Relaxed structures: Cmc21 BaMgF4(010) on Pnma SrSnO3(001)

2 cells of BaMgF4(010) on 1 of SrSnO3(001), with [001] along [100]; the film is strained by −0.8% and −1.7% in the plane and +1.0% along its normal. The learned potential PET-MAD placed the film on the substrate, for up to three pairs of terminations. DFT then relaxed up to 6 Å on each side of the interface, with the rest of the substrate held and the rest of the film rigid, and the same atoms of each slab alone.

The interface (12 Ba, 48 F, 12 Mg, 42 O, 14 Sn and 14 Sr atoms), relaxed in r2SCAN+rVV10:
142
Lattice="5.7189 0 0 0 8.081 0 0 0 56" pbc="T T F"
O 1.72 4.113 7.514
O 1.72 8.008 7.515
O 5.391 2.02 8.092
Sr 2.829 2.022 8.231
Sr 2.865 6.062 8.434
Sn 0.104 0.051 8.599
Sn 0.104 3.989 8.598
O 5.427 6.061 8.69
O 4.044 0.218 9.652
O 4.045 3.822 9.653
O 1.123 0.256 10.321
O 1.123 3.783 10.32
O 2.738 6.06 10.966
Sn 2.858 -0.001 11.36
Sr 5.521 2.021 11.414
Sn 2.857 4.04 11.36
Sr 0.133 6.061 11.411
O 2.976 2.02 11.748
O 4.475 4.323 12.618
O 4.475 7.799 12.618
O 1.615 4.323 12.993
O 1.615 7.799 12.993
O 0.071 2.02 13.855
Sn 0 0 14.235
Sn 0 4.04 14.235
Sr 3.007 6.061 14.206
Sr 2.712 2.02 14.264
O 5.648 6.061 14.616
O 4.103 0.282 15.477
O 4.103 3.758 15.477
O 1.244 0.282 15.852
O 1.244 3.758 15.852
O 2.789 6.061 16.714
Sn 2.859 0 17.095
Sr 5.571 2.02 17.065
Sn 2.859 4.04 17.095
Sr 0.148 6.061 17.124
O 2.93 2.02 17.475
O 4.475 4.323 18.337
O 4.475 7.799 18.337
O 1.615 4.323 18.711
O 1.615 7.799 18.711
O 0.071 2.02 19.573
Sr 3.007 6.061 19.924
Sn 0 0 19.953
Sr 2.712 2.02 19.983
Sn 0 4.04 19.953
O 5.648 6.061 20.334
O 4.103 0.282 21.196
O 4.103 3.758 21.196
O 1.262 0.27 21.587
O 1.262 3.771 21.586
O 2.759 6.061 22.476
Sn 2.88 0.011 22.844
Sr 5.586 2.02 22.759
Sn 2.88 4.03 22.843
Sr 0.204 6.061 22.785
O 2.986 2.021 23.215
O 4.632 4.258 23.853
O 4.632 7.864 23.853
O 1.766 4.213 24.597
O 1.766 7.909 24.597
O 0.255 2.021 25.411
Sn 5.67 4.072 25.545
Sn 5.67 8.051 25.545
Sr 2.858 2.021 25.859
O 0.255 6.061 25.867
Sr 2.922 6.061 25.988
O 4.127 0.07 26.735
O 4.127 3.971 26.735
F 2.524 2.022 28.345
F 2.554 6.062 28.385
F 5.566 2.022 28.8
F 5.533 6.063 28.878
Ba 4.115 0.017 29.317
Ba 4.116 4.027 29.317
Mg 1.37 2.022 29.928
Mg 1.373 6.062 29.951
F 1.395 0.003 30.079
F 1.394 4.041 30.078
F 3.069 2.022 30.964
F 3.077 6.062 30.971
F 0.234 2.022 31.547
F 0.261 6.062 31.583
F 4.253 0.003 32.422
F 4.253 4.041 32.423
Mg 4.233 2.022 32.531
Mg 4.236 6.063 32.531
Ba 1.206 0.001 33.36
Ba 1.206 4.043 33.361
F 2.747 2.021 33.735
F 2.747 6.062 33.735
F 5.397 2.024 34.099
F 5.397 6.064 34.099
F 2.537 0 35.648
F 2.537 4.04 35.648
F 5.605 -0.001 36.013
F 5.605 4.04 36.013
Ba 4.06 2.021 36.374
Ba 4.06 6.061 36.374
Mg 1.379 0.001 37.215
Mg 1.379 4.041 37.215
F 1.401 2.021 37.33
F 1.401 6.061 37.33
F 3.121 0.003 38.15
F 3.121 4.044 38.15
F 0.261 0.001 38.792
F 0.261 4.042 38.792
F 4.26 2.023 39.613
F 4.26 6.063 39.613
Mg 4.239 0.003 39.728
Mg 4.239 4.043 39.728
Ba 1.201 2.023 40.568
Ba 1.201 6.063 40.568
F 2.747 0.001 40.931
F 2.747 4.041 40.931
F 5.397 0.003 41.295
F 5.397 4.044 41.295
F 2.537 2.02 42.844
F 2.537 6.06 42.844
F 5.605 2.019 43.209
F 5.605 6.06 43.209
Ba 4.06 0 43.57
Ba 4.06 4.041 43.57
Mg 1.373 2.019 44.409
Mg 1.373 6.06 44.409
F 1.396 4.04 44.539
F 1.396 8.08 44.539
F 3.081 2.021 45.401
F 3.081 6.061 45.401
F 0.184 2.018 45.935
F 0.184 6.059 45.935
F 4.228 0 46.864
F 4.228 4.04 46.864
Mg 4.211 2.02 47.031
Mg 4.211 6.061 47.031
Ba 1.204 0.001 47.607
Ba 1.204 4.041 47.607
F 2.658 2.02 48.139
F 2.658 6.061 48.139
F 5.502 2.022 48.472
F 5.502 6.063 48.472

The strained slab of Cmc21 BaMgF4(010) alone (12 Ba, 48 F and 12 Mg atoms), relaxed in r2SCAN+rVV10:
72
Lattice="5.7189 0 0 0 8.081 0 0 0 33.6" pbc="T T F"
F 2.659 2.023 6.802
F 2.659 6.063 6.802
F 5.526 2.023 7.129
F 5.526 6.063 7.129
Ba 4.071 0.003 7.668
Ba 4.071 4.043 7.668
Mg 1.362 2.023 8.234
Mg 1.362 6.063 8.234
F 1.372 0.002 8.414
F 1.372 4.043 8.414
F 3.041 2.023 9.346
F 3.041 6.063 9.346
F 0.227 2.022 9.867
F 0.227 6.063 9.867
F 4.261 0.002 10.726
F 4.261 4.043 10.726
Mg 4.242 2.022 10.866
Mg 4.242 6.063 10.866
Ba 1.219 0.002 11.673
Ba 1.219 4.043 11.673
F 2.754 2.021 12.065
F 2.754 6.062 12.065
F 5.405 2.024 12.429
F 5.405 6.064 12.429
F 2.545 0 13.978
F 2.545 4.04 13.978
F 5.613 0 14.343
F 5.613 4.04 14.343
Ba 4.068 2.021 14.704
Ba 4.068 6.061 14.704
Mg 1.387 0.001 15.545
Mg 1.387 4.042 15.545
F 1.409 2.021 15.66
F 1.409 6.062 15.66
F 3.129 0.003 16.48
F 3.129 4.044 16.48
F 0.269 0.002 17.122
F 0.269 4.042 17.122
F 4.268 2.023 17.943
F 4.268 6.063 17.943
Mg 4.246 0.003 18.058
Mg 4.246 4.044 18.058
Ba 1.208 2.023 18.898
Ba 1.208 6.064 18.898
F 2.754 0.001 19.261
F 2.754 4.042 19.261
F 5.405 0.004 19.625
F 5.405 4.044 19.625
F 2.545 2.02 21.174
F 2.545 6.061 21.174
F 5.613 2.02 21.539
F 5.613 6.06 21.539
Ba 4.068 0.001 21.9
Ba 4.068 4.041 21.9
Mg 1.381 2.02 22.739
Mg 1.381 6.06 22.739
F 1.403 -0.001 22.869
F 1.403 4.04 22.869
F 3.089 2.021 23.731
F 3.089 6.062 23.731
F 0.192 2.019 24.265
F 0.192 6.059 24.265
F 4.236 0 25.194
F 4.236 4.04 25.194
Mg 4.219 2.021 25.361
Mg 4.219 6.061 25.361
Ba 1.212 0.001 25.937
Ba 1.212 4.042 25.937
F 2.666 2.021 26.469
F 2.666 6.061 26.469
F 5.51 2.023 26.802
F 5.51 6.063 26.802

The interface (12 Ba, 48 F, 12 Mg, 42 O, 14 Sn and 14 Sr atoms), relaxed in r2SCAN+rVV10:
142
Lattice="5.7189 0 0 0 8.081 0 0 0 56" pbc="T T F"
O 3.877 4.15 7.476
O 1.741 7.946 7.578
O 0.167 2.074 8.242
Sr 2.769 2.086 8.374
Sr 2.857 6.077 8.569
Sn 0.165 0.056 8.706
Sn 5.439 4.011 8.666
O 5.6 6.061 8.912
O 4.072 0.272 9.687
O 1.373 3.887 9.976
O 4.222 3.526 10.151
O 1.148 0.187 10.448
O 2.856 6.059 11.097
Sn 2.881 0.006 11.48
Sr 5.653 2.052 11.514
Sn 2.849 4.03 11.494
Sr 0.142 6.07 11.522
O 2.812 2.007 11.905
O 4.475 4.323 12.74
O 4.475 7.799 12.74
O 1.615 4.323 13.115
O 1.615 7.799 13.115
O 0.071 2.02 13.977
Sr 3.007 6.061 14.328
Sn 0 0 14.357
Sr 2.712 2.02 14.386
Sn 0 4.04 14.357
O 5.648 6.061 14.737
O 4.103 0.282 15.599
O 4.103 3.758 15.599
O 1.244 0.282 15.974
O 1.244 3.758 15.974
O 2.789 6.061 16.836
Sn 2.859 0 17.216
Sr 5.571 2.02 17.187
Sn 2.859 4.04 17.216
Sr 0.148 6.061 17.245
O 2.93 2.02 17.596
O 4.475 4.323 18.458
O 4.475 7.799 18.458
O 1.615 4.323 18.833
O 1.615 7.799 18.833
O 0.071 2.02 19.695
Sr 3.007 6.061 20.046
Sn 0 0 20.075
Sr 2.712 2.02 20.104
Sn 0 4.04 20.075
O 5.648 6.061 20.456
O 4.103 0.282 21.317
O 4.103 3.758 21.317
O 1.243 0.234 21.742
O 1.267 3.764 21.683
O 2.877 6.083 22.518
Sr 5.558 1.997 22.873
Sn 2.904 4.037 22.947
Sr 0.143 6.008 22.895
Sn 2.858 8.072 22.99
O 2.828 2.004 23.422
O 4.631 7.896 23.947
O 4.617 4.109 24.092
O 1.746 4.606 24.45
O 1.747 7.795 24.907
O 0.13 2 25.494
Sn 0.25 4.051 25.601
Sn 5.586 7.992 25.665
O 5.386 5.941 26.048
Sr 2.729 1.921 26.237
Sr 2.846 6.065 26.472
O 4.209 0.132 27.023
O 1.528 3.965 27.111
F 1.473 1.588 28.441
F 1.446 6.493 28.498
F 4.046 2.333 28.744
F 4.03 5.933 28.826
Ba 0.074 4.127 29.201
Ba 5.353 0.08 29.405
Mg 2.592 2.068 29.989
Mg 2.58 6.154 30.064
F 2.481 4.111 30.215
F 2.742 0.068 30.322
F 0.866 2.08 30.962
F 0.852 6.149 30.994
F 3.771 2.13 31.571
F 3.749 6.089 31.622
F 5.438 0.073 32.457
F 5.492 4.11 32.495
Mg 5.481 2.106 32.567
Mg 5.476 6.117 32.584
Ba 2.796 0.072 33.4
Ba 2.792 4.107 33.4
F 1.251 2.09 33.773
F 1.251 6.13 33.773
F 4.319 2.092 34.137
F 4.319 6.132 34.137
F 1.46 0.068 35.686
F 1.46 4.109 35.686
F 4.111 0.068 36.051
F 4.111 4.108 36.051
Ba 5.656 2.089 36.413
Ba 5.656 6.13 36.413
Mg 2.618 0.069 37.253
Mg 2.618 4.109 37.253
F 2.596 2.089 37.369
F 2.596 6.13 37.369
F 0.876 0.071 38.189
F 0.876 4.112 38.189
F 3.736 0.07 38.831
F 3.736 4.11 38.831
F 5.456 2.091 39.651
F 5.456 6.131 39.651
Mg 5.478 0.071 39.767
Mg 5.478 4.112 39.767
Ba 2.797 2.091 40.607
Ba 2.797 6.131 40.607
F 1.251 0.069 40.969
F 1.251 4.11 40.969
F 4.319 0.072 41.334
F 4.319 4.112 41.334
F 1.46 2.088 42.882
F 1.46 6.129 42.882
F 4.111 2.088 43.248
F 4.111 6.128 43.248
Ba 5.656 0.069 43.609
Ba 5.656 4.109 43.609
Mg 2.624 2.088 44.448
Mg 2.624 6.128 44.448
F 2.602 0.067 44.578
F 2.602 4.108 44.578
F 0.916 2.089 45.44
F 0.916 6.13 45.44
F 3.813 2.087 45.974
F 3.813 6.127 45.974
F 5.488 0.068 46.902
F 5.488 4.108 46.902
Mg 5.505 2.089 47.07
Mg 5.505 6.129 47.07
Ba 2.793 0.069 47.645
Ba 2.793 4.11 47.645
F 1.339 2.089 48.177
F 1.339 6.129 48.177
F 4.214 2.091 48.511
F 4.214 6.131 48.511
